Relaxed structures: AgAlSe2O8

In AgAlSe2O8, a fraction x of the Se atoms was replaced by S. Every composition used one cell of 12 atoms with 2 of these sites, and the atoms and the lattice relaxed.

AgAlSeSO8 (Cm), relaxed in PBEsol (VASP):
{"group": "Cm", "cell": {"a": 8.026, "b": 5.212, "c": 7.335, "beta": 91.82}, "sites": [["Ag", "2a", 0.0113, 0, 0.9998], ["Al", "2a", 0.4999, 0.5, 0.4931], ["O", "2a", 0.2245, 0, 0.4374], ["O", "2a", 0.2388, 0.5, 0.915], ["O", "2a", 0.2731, 0.5, 0.5315], ["O", "2a", 0.2761, 0, 0.1093], ["O", "4b", 0.0284, 0.2418, 0.6884], ["O", "4b", 0.4589, 0.232, 0.3172], ["S", "2a", 0.3497, 0, 0.2926], ["Se", "2a", 0.1521, 0.5, 0.7101]]}

AgAlSeSO8 (Cm), relaxed in r2SCAN (VASP):
{"group": "Cm", "cell": {"a": 7.963, "b": 5.196, "c": 7.228, "beta": 91.68}, "sites": [["Ag", "2a", 0.0093, 0, 0.9964], ["Al", "2a", 0.0004, 0, 0.5068], ["O", "2a", 0.2161, 0.5, 0.0806], ["O", "2a", 0.2285, 0, 0.5645], ["O", "2a", 0.2714, 0.5, 0.4664], ["O", "2a", 0.2969, 0, 0.8954], ["O", "4b", 0.0188, 0.2428, 0.3103], ["O", "4b", 0.4691, 0.2319, 0.6856], ["S", "2a", 0.3612, 0, 0.7116], ["Se", "2a", 0.1406, 0.5, 0.2863]]}

AgAlS2O8 (C2/m), relaxed in HSE06 (VASP) (doubtful: two programs disagree under PBEsol):
{"group": "C2/m", "cell": {"a": 8.045, "b": 5.019, "c": 7.662, "beta": 93.77}, "sites": [["Ag", "2a", 0, 0, 0], ["Al", "2c", 0, 0, 0.5], ["O", "4i", 0.2164, 0, 0.433], ["O", "4i", 0.2352, 0.5, 0.8751], ["O", "8j", 0.0551, 0.2626, 0.6728], ["S", "4i", 0.1616, 0.5, 0.6994]]}

AgAlS2O8 (C2/m), relaxed in PBEsol (VASP) (doubtful: two programs disagree under PBEsol):
{"group": "C2/m", "cell": {"a": 7.991, "b": 5.051, "c": 7.374, "beta": 93.14}, "sites": [["Ag", "2a", 0, 0, 0], ["Al", "2c", 0, 0, 0.5], ["O", "4i", 0.2217, 0, 0.4385], ["O", "4i", 0.2348, 0.5, 0.8892], ["O", "8j", 0.0482, 0.2611, 0.6816], ["S", "4i", 0.1577, 0.5, 0.7063]]}
